Relaxed structures from a DFT study of a neutral C atom on P's site in clean InP(001)-2×4 with mixed dimers

They can include metastable forms and reference structures, such as a clean host or a free molecule. Learned potentials proposed many of the starting structures, and made any amorphous part.

A slab (CH24In82P81, net moment 1 μB), relaxed in r2SCAN+rVV10 with the first 56 atoms held:
188
Lattice="16.6476 0 0 0 16.6476 0 0 0 27.5" pbc="T T F"
H 0.994 0 6
H 3.168 0 6
H 7.33 0 6
H 9.317 0 6
H 11.492 0 6
H 15.654 0 6
H 3.168 4.162 6
H 5.155 4.162 6
H 7.33 4.162 6
H 11.492 4.162 6
H 13.479 4.162 6
H 15.654 4.162 6
H 0.994 8.324 6
H 3.168 8.324 6
H 7.33 8.324 6
H 9.317 8.324 6
H 11.492 8.324 6
H 15.654 8.324 6
H 3.168 12.486 6
H 5.155 12.486 6
H 7.33 12.486 6
H 11.492 12.486 6
H 13.479 12.486 6
H 15.654 12.486 6
P 2.081 0 6.929
P 6.243 0 6.929
P 10.405 0 6.929
P 14.567 0 6.929
P 2.081 4.162 6.929
P 6.243 4.162 6.929
P 10.405 4.162 6.929
P 14.567 4.162 6.929
P 2.081 8.324 6.929
P 6.243 8.324 6.929
P 10.405 8.324 6.929
P 14.567 8.324 6.929
P 2.081 12.486 6.929
P 6.243 12.486 6.929
P 10.405 12.486 6.929
P 14.567 12.486 6.929
In 2.081 2.081 8.4
In 6.243 2.081 8.4
In 10.405 2.081 8.4
In 14.567 2.081 8.4
In 2.081 6.243 8.4
In 6.243 6.243 8.4
In 10.405 6.243 8.4
In 14.567 6.243 8.4
In 2.081 10.405 8.4
In 6.243 10.405 8.4
In 10.405 10.405 8.4
In 14.567 10.405 8.4
In 2.081 14.567 8.4
In 6.243 14.567 8.4
In 10.405 14.567 8.4
In 14.567 14.567 8.4
P 0.021 2.109 9.869
P 4.178 2.064 9.883
P 8.344 2.114 9.865
P 12.512 2.063 9.883
P 0.02 6.218 9.865
P 8.344 6.215 9.867
P 4.177 6.281 9.876
P 12.512 6.281 9.876
P 0.02 10.427 9.869
P 4.177 10.353 9.882
P 8.344 10.433 9.865
P 12.511 10.354 9.883
P 0.02 14.535 9.866
P 8.344 14.535 9.864
P 4.174 14.601 9.874
P 12.514 14.601 9.875
In 8.368 0 11.298
In 4.214 4.182 11.334
In 12.528 4.181 11.334
In 0.045 8.319 11.318
In 8.368 8.328 11.317
In 4.182 12.478 11.3
In 12.556 12.478 11.302
In 0.045 16.644 11.307
In 4.23 0.007 11.381
In 12.606 0.007 11.38
In 0.096 4.168 11.357
In 8.419 4.161 11.371
In 4.259 8.308 11.416
In 12.573 8.308 11.417
In 0.094 12.48 11.359
In 8.419 12.484 11.36
P 6.317 0.005 12.812
P 10.469 0.005 12.765
P 2.143 4.17 12.84
P 6.308 4.21 12.797
P 10.481 4.207 12.84
P 14.646 4.171 12.796
P 2.115 8.316 12.826
P 10.442 8.286 12.817
P 2.139 12.485 12.845
P 6.281 12.481 12.752
P 10.505 12.48 12.8
P 14.647 12.486 12.802
P 2.107 16.638 12.82
P 6.341 8.289 12.859
P 14.67 8.318 12.869
P 14.679 16.639 12.864
In 6.333 2.116 14.23
In 10.446 2.089 14.229
In 6.336 10.418 14.241
In 10.443 10.391 14.243
In 6.287 14.547 14.23
In 10.491 14.574 14.23
In 2.096 2.081 14.287
In 14.683 2.108 14.286
In 2.132 6.242 14.321
In 14.648 6.218 14.32
In 2.104 10.398 14.303
In 14.675 10.425 14.303
In 14.691 14.538 14.316
In 2.089 14.563 14.317
In 6.562 6.226 14.391
In 10.218 6.247 14.39
C 8.39 6.236 15.624
P 8.389 14.553 15.649
P 4.217 2.101 15.678
P 12.562 2.1 15.678
P 8.39 2.171 15.713
P 4.285 6.22 15.688
P 12.496 6.221 15.686
P 4.227 10.415 15.705
P 8.389 10.387 15.734
P 12.554 10.415 15.705
P 4.206 14.545 15.716
P 12.574 14.546 15.716
P 0.066 2.091 15.854
P 0.066 6.229 15.878
P 0.066 10.417 15.864
P 0.066 14.552 15.905
In 8.395 4.466 16.926
In 8.387 8.054 16.857
In 4.191 0.019 17.108
In 8.387 0.014 17.072
In 12.602 0.019 17.109
In 4.198 8.307 17.114
In 12.595 8.306 17.113
In 4.235 4.157 17.171
In 12.535 4.157 17.169
In 4.236 12.47 17.198
In 8.393 12.512 17.169
In 12.532 12.471 17.195
In 0.064 0.022 17.37
In 0.07 4.148 17.385
In 0.064 8.33 17.352
In 0.071 12.463 17.415
P 10.407 8.284 18.445
P 6.378 8.283 18.456
P 6.302 16.584 18.514
P 10.482 16.584 18.505
P 6.413 4.191 18.562
P 10.366 4.19 18.568
P 6.345 12.568 18.675
P 10.433 12.567 18.682
P 2.212 0.068 18.827
P 14.573 0.066 18.836
P 14.563 4.084 18.847
P 2.206 8.393 18.826
P 14.579 8.389 18.834
P 2.214 4.083 18.857
P 2.221 12.428 18.881
P 14.558 12.427 18.871
In 3.187 6.247 19.773
In 13.59 6.243 19.775
In 3.244 14.59 19.803
In 13.536 14.585 19.804
In 6.517 2.038 19.951
In 10.272 2.033 19.953
In 3.501 2.062 19.975
In 13.283 2.064 19.971
In 6.024 6.246 20.034
In 10.752 6.251 20.03
In 3.488 10.389 19.974
In 6.498 10.371 19.955
In 10.293 10.364 19.956
In 13.296 10.39 19.968
In 6.054 14.626 20.279
In 10.726 14.631 20.275
In 8.39 7.559 21.134
In 8.39 15.807 21.319
P 8.393 10.048 21.647
P 8.393 1.7 21.651

A slab (CH24In82P81, net moment 1 μB), relaxed in r2SCAN+rVV10 with the first 56 atoms held:
188
Lattice="16.6476 0 0 0 16.6476 0 0 0 27.5" pbc="T T F"
H 0.994 0 6
H 3.168 0 6
H 7.33 0 6
H 9.317 0 6
H 11.492 0 6
H 15.654 0 6
H 3.168 4.162 6
H 5.155 4.162 6
H 7.33 4.162 6
H 11.492 4.162 6
H 13.479 4.162 6
H 15.654 4.162 6
H 0.994 8.324 6
H 3.168 8.324 6
H 7.33 8.324 6
H 9.317 8.324 6
H 11.492 8.324 6
H 15.654 8.324 6
H 3.168 12.486 6
H 5.155 12.486 6
H 7.33 12.486 6
H 11.492 12.486 6
H 13.479 12.486 6
H 15.654 12.486 6
P 2.081 0 6.929
P 6.243 0 6.929
P 10.405 0 6.929
P 14.567 0 6.929
P 2.081 4.162 6.929
P 6.243 4.162 6.929
P 10.405 4.162 6.929
P 14.567 4.162 6.929
P 2.081 8.324 6.929
P 6.243 8.324 6.929
P 10.405 8.324 6.929
P 14.567 8.324 6.929
P 2.081 12.486 6.929
P 6.243 12.486 6.929
P 10.405 12.486 6.929
P 14.567 12.486 6.929
In 2.081 2.081 8.4
In 6.243 2.081 8.4
In 10.405 2.081 8.4
In 14.567 2.081 8.4
In 2.081 6.243 8.4
In 6.243 6.243 8.4
In 10.405 6.243 8.4
In 14.567 6.243 8.4
In 2.081 10.405 8.4
In 6.243 10.405 8.4
In 10.405 10.405 8.4
In 14.567 10.405 8.4
In 2.081 14.567 8.4
In 6.243 14.567 8.4
In 10.405 14.567 8.4
In 14.567 14.567 8.4
P 4.173 2.047 9.871
P 12.515 2.048 9.873
P 0.024 2.123 9.878
P 8.34 2.129 9.877
P 0.021 6.218 9.868
P 8.343 6.215 9.867
P 4.176 6.28 9.876
P 12.513 6.281 9.874
P 0.025 10.411 9.879
P 4.174 10.365 9.872
P 8.341 10.418 9.877
P 12.515 10.369 9.873
P 0.02 14.534 9.867
P 8.344 14.535 9.865
P 4.174 14.6 9.873
P 12.514 14.602 9.873
In 0.048 0.002 11.303
In 8.363 0.005 11.297
In 4.182 4.158 11.316
In 12.559 4.165 11.305
In 0.079 8.303 11.345
In 8.337 8.305 11.336
In 4.177 12.481 11.302
In 12.56 12.484 11.304
In 4.225 0.001 11.383
In 12.609 0.002 11.384
In 0.124 4.183 11.381
In 8.384 4.185 11.393
In 4.231 8.328 11.401
In 12.609 8.325 11.389
In 0.1 12.474 11.355
In 8.413 12.48 11.359
P 6.314 0.004 12.813
P 10.468 0.004 12.762
P 6.255 4.211 12.797
P 10.501 4.162 12.794
P 14.654 4.172 12.795
P 10.466 8.333 12.771
P 2.14 12.476 12.849
P 6.277 12.48 12.753
P 10.505 12.485 12.794
P 14.651 12.487 12.799
P 2.105 16.638 12.822
P 2.161 4.209 12.879
P 2.136 8.268 12.872
P 6.294 8.281 12.866
P 14.681 8.318 12.87
P 14.68 16.64 12.863
In 6.288 2.116 14.23
In 10.461 2.076 14.239
In 10.461 6.251 14.231
In 6.289 10.415 14.24
In 10.46 10.405 14.249
In 6.278 14.545 14.232
In 10.493 14.575 14.23
In 2.112 2.092 14.278
In 14.697 2.109 14.285
In 14.727 6.217 14.321
In 2.123 10.379 14.299
In 14.692 10.427 14.299
In 14.689 14.538 14.315
In 2.088 14.559 14.313
In 6.008 6.222 14.404
In 2.364 6.232 14.478
P 8.315 6.228 15.591
P 8.389 14.553 15.641
P 8.381 2.112 15.69
P 12.572 2.097 15.68
P 4.208 2.159 15.703
C 4.209 6.222 15.703
P 12.573 6.223 15.708
P 4.223 10.344 15.735
P 12.566 10.429 15.701
P 8.381 10.456 15.704
P 4.2 14.543 15.721
P 12.572 14.548 15.719
P 0.073 2.098 15.851
P 0.133 6.227 15.869
P 0.074 10.408 15.861
P 0.063 14.55 15.899
In 4.205 8.054 16.922
In 4.219 4.408 16.967
In 8.386 8.292 17.038
In 4.189 0.043 17.097
In 12.603 0.019 17.118
In 8.387 4.224 17.125
In 12.609 8.332 17.114
In 8.384 16.634 17.084
In 12.543 4.142 17.178
In 4.233 12.442 17.184
In 8.39 12.542 17.184
In 12.531 12.477 17.206
In 0.061 0.025 17.357
In 0.065 4.162 17.385
In 0.065 8.314 17.35
In 0.066 12.458 17.402
P 6.297 8.269 18.467
P 10.459 8.301 18.505
P 6.294 16.578 18.51
P 10.482 16.586 18.515
P 6.31 4.181 18.568
P 10.418 4.177 18.645
P 2.253 8.343 18.73
P 6.335 12.555 18.67
P 10.432 12.575 18.696
P 2.203 0.069 18.813
P 14.576 0.064 18.836
P 2.256 4.128 18.764
P 14.579 8.402 18.843
P 14.56 4.077 18.861
P 2.211 12.421 18.867
P 14.558 12.43 18.872
In 3.19 6.245 19.797
In 13.596 6.248 19.765
In 3.231 14.587 19.786
In 13.537 14.587 19.812
In 3.472 2.106 19.894
In 3.456 10.342 19.892
In 6.432 2.025 19.972
In 10.266 2.006 19.999
In 13.289 2.045 20.007
In 6.407 10.36 19.972
In 10.281 10.389 19.995
In 13.297 10.407 20.004
In 6.035 6.234 20.061
In 10.759 6.259 20.115
In 6.035 14.613 20.262
In 10.723 14.64 20.294
In 8.391 7.56 21.152
In 8.359 15.802 21.314
P 8.34 10.047 21.633
P 8.346 1.697 21.65

A slab (CH24In82P81, net moment 1 μB), relaxed in r2SCAN+rVV10 with the first 56 atoms held:
188
Lattice="16.6476 0 0 0 16.6476 0 0 0 27.5" pbc="T T F"
H 0.994 0 6
H 3.168 0 6
H 7.33 0 6
H 9.317 0 6
H 11.492 0 6
H 15.654 0 6
H 3.168 4.162 6
H 5.155 4.162 6
H 7.33 4.162 6
H 11.492 4.162 6
H 13.479 4.162 6
H 15.654 4.162 6
H 0.994 8.324 6
H 3.168 8.324 6
H 7.33 8.324 6
H 9.317 8.324 6
H 11.492 8.324 6
H 15.654 8.324 6
H 3.168 12.486 6
H 5.155 12.486 6
H 7.33 12.486 6
H 11.492 12.486 6
H 13.479 12.486 6
H 15.654 12.486 6
P 2.081 0 6.929
P 6.243 0 6.929
P 10.405 0 6.929
P 14.567 0 6.929
P 2.081 4.162 6.929
P 6.243 4.162 6.929
P 10.405 4.162 6.929
P 14.567 4.162 6.929
P 2.081 8.324 6.929
P 6.243 8.324 6.929
P 10.405 8.324 6.929
P 14.567 8.324 6.929
P 2.081 12.486 6.929
P 6.243 12.486 6.929
P 10.405 12.486 6.929
P 14.567 12.486 6.929
In 2.081 2.081 8.4
In 6.243 2.081 8.4
In 10.405 2.081 8.4
In 14.567 2.081 8.4
In 2.081 6.243 8.4
In 6.243 6.243 8.4
In 10.405 6.243 8.4
In 14.567 6.243 8.4
In 2.081 10.405 8.4
In 6.243 10.405 8.4
In 10.405 10.405 8.4
In 14.567 10.405 8.4
In 2.081 14.567 8.4
In 6.243 14.567 8.4
In 10.405 14.567 8.4
In 14.567 14.567 8.4
P 0.021 2.113 9.87
P 4.17 2.06 9.881
P 8.344 2.112 9.866
P 12.52 2.063 9.884
P 0.02 6.217 9.868
P 8.344 6.215 9.864
P 4.175 6.28 9.876
P 12.514 6.28 9.877
P 0.02 10.422 9.871
P 4.17 10.354 9.882
P 8.344 10.435 9.867
P 12.519 10.356 9.883
P 0.02 14.535 9.865
P 8.344 14.536 9.863
P 4.175 14.602 9.872
P 12.513 14.602 9.873
In 0.045 -0.001 11.304
In 8.369 -0.002 11.302
In 4.147 4.178 11.331
In 12.594 4.18 11.334
In 0.045 8.319 11.334
In 8.368 8.322 11.306
In 4.173 12.48 11.3
In 12.564 12.481 11.302
In 4.223 0.005 11.383
In 12.613 0.006 11.381
In 0.094 4.166 11.372
In 8.42 4.167 11.363
In 4.194 8.309 11.417
In 12.639 8.31 11.413
In 0.094 12.479 11.354
In 8.419 12.487 11.363
P 6.276 4.157 12.746
P 6.278 12.487 12.748
P 6.315 0 12.811
P 10.471 0.001 12.765
P 10.511 4.157 12.793
P 14.674 4.225 12.848
P 6.311 8.334 12.814
P 10.475 8.334 12.768
P 2.136 12.484 12.844
P 10.508 12.488 12.795
P 14.65 12.487 12.801
P 2.105 16.638 12.821
P 2.115 4.221 12.887
P 2.086 8.264 12.875
P 14.698 8.269 12.915
P 14.681 16.64 12.865
In 6.305 2.101 14.241
In 10.475 2.073 14.242
In 6.247 6.222 14.223
In 10.533 6.25 14.224
In 6.305 10.435 14.247
In 10.475 10.408 14.248
In 6.283 14.546 14.237
In 10.496 14.575 14.238
In 2.07 2.094 14.271
In 14.709 2.121 14.272
In 2.076 10.386 14.287
In 14.704 10.413 14.285
In 14.698 14.539 14.318
In 2.081 14.562 14.318
In 1.847 6.237 14.5
In 14.932 6.219 14.5
P 8.39 6.227 15.607
P 4.198 2.098 15.676
P 8.39 2.101 15.695
P 12.583 2.098 15.676
P 4.148 6.216 15.689
P 12.633 6.218 15.691
P 4.206 10.42 15.698
P 12.575 10.42 15.697
P 8.39 10.469 15.704
P 4.202 14.544 15.717
P 12.577 14.546 15.719
P 8.39 14.553 15.655
P 0.067 2.157 15.861
C 0.066 6.23 15.85
P 0.066 10.347 15.872
P 0.066 14.551 15.911
In 8.388 8.311 17.034
In 4.187 0.018 17.111
In 12.608 0.02 17.113
In 8.394 4.207 17.13
In 0.071 4.424 17.15
In 0.063 8.055 17.118
In 4.185 8.312 17.103
In 12.608 8.315 17.105
In 8.387 16.63 17.107
In 4.222 4.152 17.169
In 12.548 4.153 17.169
In 4.232 12.469 17.199
In 8.394 12.545 17.205
In 12.537 12.469 17.198
In 0.064 0.061 17.35
In 0.07 12.422 17.393
P 6.33 8.289 18.508
P 10.455 8.291 18.499
P 6.29 16.581 18.531
P 10.494 16.582 18.522
P 6.357 4.174 18.635
P 10.422 4.176 18.644
P 6.332 12.56 18.691
P 10.446 12.561 18.699
P 2.203 0.068 18.817
P 14.583 0.068 18.827
P 2.159 4.114 18.79
P 14.619 4.114 18.781
P 2.152 8.363 18.754
P 14.634 8.364 18.765
P 2.211 12.423 18.871
P 14.567 12.422 18.861
In 3.162 6.249 19.721
In 13.621 6.247 19.72
In 3.227 14.588 19.802
In 13.555 14.584 19.802
In 3.439 2.101 19.948
In 3.432 10.346 19.941
In 13.348 10.349 19.942
In 6.467 2.011 20.008
In 10.308 2.008 20.006
In 13.341 2.105 19.95
In 6.451 10.376 20.002
In 10.326 10.372 20.001
In 5.996 6.251 20.113
In 10.786 6.258 20.114
In 6.038 14.619 20.29
In 10.744 14.627 20.289
In 8.391 7.556 21.158
In 8.39 15.784 21.326
P 8.389 1.675 21.669
P 8.388 10.047 21.655

A slab (CH24In82P81, net moment 0.7 μB), relaxed in r2SCAN+rVV10 with the first 56 atoms held:
188
Lattice="16.6476 0 0 0 16.6476 0 0 0 27.5" pbc="T T F"
H 0.994 0 6
H 3.168 0 6
H 7.33 0 6
H 9.317 0 6
H 11.492 0 6
H 15.654 0 6
H 3.168 4.162 6
H 5.155 4.162 6
H 7.33 4.162 6
H 11.492 4.162 6
H 13.479 4.162 6
H 15.654 4.162 6
H 0.994 8.324 6
H 3.168 8.324 6
H 7.33 8.324 6
H 9.317 8.324 6
H 11.492 8.324 6
H 15.654 8.324 6
H 3.168 12.486 6
H 5.155 12.486 6
H 7.33 12.486 6
H 11.492 12.486 6
H 13.479 12.486 6
H 15.654 12.486 6
P 2.081 0 6.929
P 6.243 0 6.929
P 10.405 0 6.929
P 14.567 0 6.929
P 2.081 4.162 6.929
P 6.243 4.162 6.929
P 10.405 4.162 6.929
P 14.567 4.162 6.929
P 2.081 8.324 6.929
P 6.243 8.324 6.929
P 10.405 8.324 6.929
P 14.567 8.324 6.929
P 2.081 12.486 6.929
P 6.243 12.486 6.929
P 10.405 12.486 6.929
P 14.567 12.486 6.929
In 2.081 2.081 8.4
In 6.243 2.081 8.4
In 10.405 2.081 8.4
In 14.567 2.081 8.4
In 2.081 6.243 8.4
In 6.243 6.243 8.4
In 10.405 6.243 8.4
In 14.567 6.243 8.4
In 2.081 10.405 8.4
In 6.243 10.405 8.4
In 10.405 10.405 8.4
In 14.567 10.405 8.4
In 2.081 14.567 8.4
In 6.243 14.567 8.4
In 10.405 14.567 8.4
In 14.567 14.567 8.4
P 12.514 2.047 9.871
P 0.019 2.103 9.863
P 4.174 2.052 9.871
P 8.343 2.112 9.862
P 0.02 6.218 9.858
P 4.185 6.323 9.886
P 8.335 6.267 9.875
P 12.512 6.274 9.868
P 4.185 10.324 9.886
P 0.02 10.422 9.861
P 8.334 10.377 9.875
P 12.515 10.37 9.868
P 0.02 14.537 9.86
P 8.344 14.532 9.861
P 4.174 14.594 9.871
P 12.511 14.598 9.871
In 0.095 4.165 11.346
In 4.197 4.188 11.284
In 8.388 4.191 11.33
In 12.543 4.163 11.306
In 0.084 8.318 11.315
In 0.094 12.48 11.346
In 4.196 12.458 11.283
In 8.386 12.457 11.33
In 12.542 12.481 11.306
In 0.043 16.642 11.307
In 8.357 16.644 11.295
In 4.226 0 11.377
In 12.596 0 11.381
In 12.556 8.323 11.384
In 4.476 8.325 11.512
In 8.1 8.32 11.458
P 10.388 8.325 12.73
P 6.313 0.002 12.814
P 10.457 0.002 12.763
P 2.142 4.176 12.821
P 6.279 4.237 12.753
P 10.48 4.171 12.779
P 14.646 4.166 12.781
P 2.181 8.311 12.779
C 6.304 8.324 12.759
P 14.67 8.312 12.83
P 6.278 12.402 12.752
P 2.141 12.472 12.82
P 10.478 12.464 12.778
P 14.645 12.485 12.781
P 2.105 16.635 12.814
P 14.671 16.636 12.855
In 6.284 6.504 14.011
In 6.307 10.139 14.022
In 6.307 2.148 14.21
In 10.447 2.089 14.227
In 10.467 6.271 14.221
In 10.436 10.373 14.235
In 6.277 14.498 14.196
In 10.477 14.556 14.211
In 2.087 2.089 14.268
In 14.679 2.107 14.275
In 14.682 6.221 14.295
In 2.104 6.261 14.299
In 2.103 10.374 14.275
In 14.679 10.416 14.269
In 2.086 14.545 14.294
In 14.68 14.53 14.302
P 4.261 6.248 15.632
P 8.327 6.252 15.575
P 4.259 10.387 15.607
P 8.32 10.406 15.635
P 8.374 14.535 15.628
P 4.208 2.105 15.662
P 8.373 2.125 15.696
P 12.557 2.1 15.666
P 12.561 6.218 15.689
P 12.557 10.415 15.66
P 4.206 14.527 15.69
P 12.558 14.531 15.694
P 0.058 2.087 15.838
P 0.061 10.403 15.83
P 0.064 6.228 15.868
P 0.06 14.543 15.876
In 4.185 0.009 17.073
In 12.587 0.008 17.082
In 4.257 4.181 17.127
In 8.359 4.247 17.132
In 4.173 8.332 17.069
In 8.378 8.303 17.058
In 12.59 8.333 17.09
In 4.256 12.418 17.13
In 8.358 12.486 17.128
In 8.367 16.625 17.062
In 12.515 4.146 17.17
In 12.515 12.452 17.172
In 0.054 0.009 17.341
In 0.054 8.333 17.343
In 0.062 4.144 17.375
In 0.062 12.45 17.376
P 6.282 8.246 18.499
P 10.476 8.247 18.493
P 6.281 16.57 18.499
P 10.472 16.574 18.482
P 10.41 4.217 18.648
P 10.408 12.511 18.647
P 6.33 4.215 18.66
P 6.329 12.517 18.659
P 2.202 0.05 18.785
P 14.558 0.049 18.801
P 2.23 4.109 18.8
P 14.548 4.096 18.828
P 2.2 8.377 18.791
P 14.562 8.374 18.807
P 2.228 12.396 18.804
P 14.548 12.413 18.831
In 3.228 14.557 19.739
In 13.526 6.246 19.777
In 3.227 6.255 19.771
In 13.519 14.565 19.764
In 3.457 2.065 19.932
In 13.296 2.058 19.945
In 6.465 2.016 19.962
In 10.28 2.014 19.953
In 6.475 10.326 19.973
In 10.289 10.325 19.975
In 3.459 10.369 19.965
In 13.303 10.377 19.961
In 6.035 6.278 20.249
In 10.709 6.274 20.243
In 6.031 14.588 20.241
In 10.699 14.589 20.222
In 8.373 7.448 21.294
In 8.369 15.771 21.277
P 8.376 1.658 21.624
P 8.381 9.981 21.643

A slab (CH24In82P81, net moment 0.8 μB), relaxed in r2SCAN+rVV10 with the first 56 atoms held:
188
Lattice="16.6476 0 0 0 16.6476 0 0 0 27.5" pbc="T T F"
H 0.994 0 6
H 3.168 0 6
H 7.33 0 6
H 9.317 0 6
H 11.492 0 6
H 15.654 0 6
H 3.168 4.162 6
H 5.155 4.162 6
H 7.33 4.162 6
H 11.492 4.162 6
H 13.479 4.162 6
H 15.654 4.162 6
H 0.994 8.324 6
H 3.168 8.324 6
H 7.33 8.324 6
H 9.317 8.324 6
H 11.492 8.324 6
H 15.654 8.324 6
H 3.168 12.486 6
H 5.155 12.486 6
H 7.33 12.486 6
H 11.492 12.486 6
H 13.479 12.486 6
H 15.654 12.486 6
P 2.081 0 6.929
P 6.243 0 6.929
P 10.405 0 6.929
P 14.567 0 6.929
P 2.081 4.162 6.929
P 6.243 4.162 6.929
P 10.405 4.162 6.929
P 14.567 4.162 6.929
P 2.081 8.324 6.929
P 6.243 8.324 6.929
P 10.405 8.324 6.929
P 14.567 8.324 6.929
P 2.081 12.486 6.929
P 6.243 12.486 6.929
P 10.405 12.486 6.929
P 14.567 12.486 6.929
In 2.081 2.081 8.4
In 6.243 2.081 8.4
In 10.405 2.081 8.4
In 14.567 2.081 8.4
In 2.081 6.243 8.4
In 6.243 6.243 8.4
In 10.405 6.243 8.4
In 14.567 6.243 8.4
In 2.081 10.405 8.4
In 6.243 10.405 8.4
In 10.405 10.405 8.4
In 14.567 10.405 8.4
In 2.081 14.567 8.4
In 6.243 14.567 8.4
In 10.405 14.567 8.4
In 14.567 14.567 8.4
P 12.513 2.047 9.87
P 0.019 2.105 9.862
P 4.175 2.051 9.87
P 8.343 2.11 9.862
P 8.343 6.213 9.858
P 0.031 6.275 9.879
P 4.166 6.32 9.888
P 12.511 6.276 9.868
P 4.165 10.322 9.888
P 0.03 10.365 9.881
P 8.342 10.432 9.859
P 12.514 10.369 9.868
P 0.02 14.536 9.859
P 8.343 14.535 9.861
P 4.175 14.593 9.871
P 12.51 14.599 9.87
In 0.102 4.19 11.316
In 4.155 4.186 11.283
In 12.559 4.163 11.305
In 8.315 8.321 11.301
In 0.101 12.455 11.316
In 4.154 12.456 11.282
In 12.557 12.482 11.305
In 0.043 16.642 11.304
In 8.359 16.645 11.297
In 4.215 -0.001 11.378
In 12.599 0 11.381
In 8.402 4.166 11.358
In 12.64 8.324 11.382
In 8.4 12.483 11.359
In 0.302 8.319 11.475
In 3.948 8.322 11.531
P 6.266 4.17 12.74
P 10.458 8.327 12.736
P 6.264 12.468 12.739
P 6.309 0.002 12.808
P 10.458 0.003 12.764
P 2.126 4.239 12.826
P 10.494 4.159 12.786
P 14.657 4.177 12.774
C 2.104 8.314 12.782
P 6.226 8.327 12.765
P 14.738 8.313 12.825
P 2.125 12.406 12.827
P 10.493 12.477 12.785
P 14.656 12.475 12.774
P 2.1 16.635 12.819
P 14.671 16.637 12.854
In 2.088 6.512 14.08
In 2.085 10.128 14.062
In 2.079 2.124 14.249
In 6.302 2.114 14.231
In 10.451 2.079 14.241
In 6.258 6.248 14.219
In 10.483 6.258 14.215
In 6.286 10.398 14.235
In 10.451 10.388 14.233
In 6.271 14.532 14.216
In 10.481 14.566 14.224
In 14.682 2.116 14.262
In 14.696 6.234 14.298
In 14.693 10.406 14.272
In 2.077 14.51 14.273
In 14.682 14.522 14.29
P 4.141 6.241 15.634
P 8.376 6.23 15.628
P 4.143 10.394 15.608
P 8.376 14.542 15.638
P 4.19 2.105 15.66
P 8.376 2.121 15.707
P 12.565 2.1 15.666
P 12.567 6.219 15.688
P 8.373 10.435 15.697
P 12.564 10.418 15.66
P 4.187 14.529 15.689
P 12.566 14.535 15.695
P 0.059 2.095 15.827
P 0.119 6.255 15.803
P 0.114 10.379 15.769
P 0.06 14.537 15.864
In 4.164 0.009 17.073
In 12.596 0.01 17.086
In 4.195 4.176 17.133
In 4.174 8.333 17.065
In 8.373 8.303 17.086
In 12.593 8.334 17.087
In 4.193 12.425 17.135
In 8.374 16.625 17.08
In 12.519 4.146 17.169
In 8.375 4.221 17.178
In 8.374 12.524 17.179
In 12.515 12.455 17.172
In 0.057 0.01 17.323
In 0.078 4.18 17.327
In 0.045 8.334 17.303
In 0.078 12.419 17.33
P 6.271 8.243 18.5
P 10.483 8.248 18.498
P 6.269 16.57 18.49
P 10.484 16.571 18.494
P 6.301 4.216 18.642
P 6.299 12.51 18.639
P 10.429 4.214 18.674
P 10.427 12.528 18.677
P 2.191 0.049 18.788
P 14.572 0.05 18.794
P 2.199 4.107 18.827
P 14.566 4.106 18.804
P 2.187 8.375 18.78
P 14.569 8.375 18.796
P 2.198 12.402 18.832
P 14.563 12.403 18.805
In 13.543 6.244 19.764
In 3.214 6.26 19.769
In 3.219 14.562 19.753
In 13.55 14.557 19.755
In 3.441 2.063 19.94
In 13.32 2.066 19.945
In 13.313 10.378 19.949
In 6.45 2.016 19.953
In 10.287 2.007 19.964
In 6.449 10.329 19.974
In 10.293 10.327 19.979
In 3.441 10.36 19.954
In 6.022 6.269 20.249
In 6.028 14.584 20.226
In 10.73 6.282 20.261
In 10.735 14.603 20.257
In 8.37 7.437 21.281
In 8.371 15.761 21.269
P 8.364 1.651 21.612
P 8.369 9.973 21.628
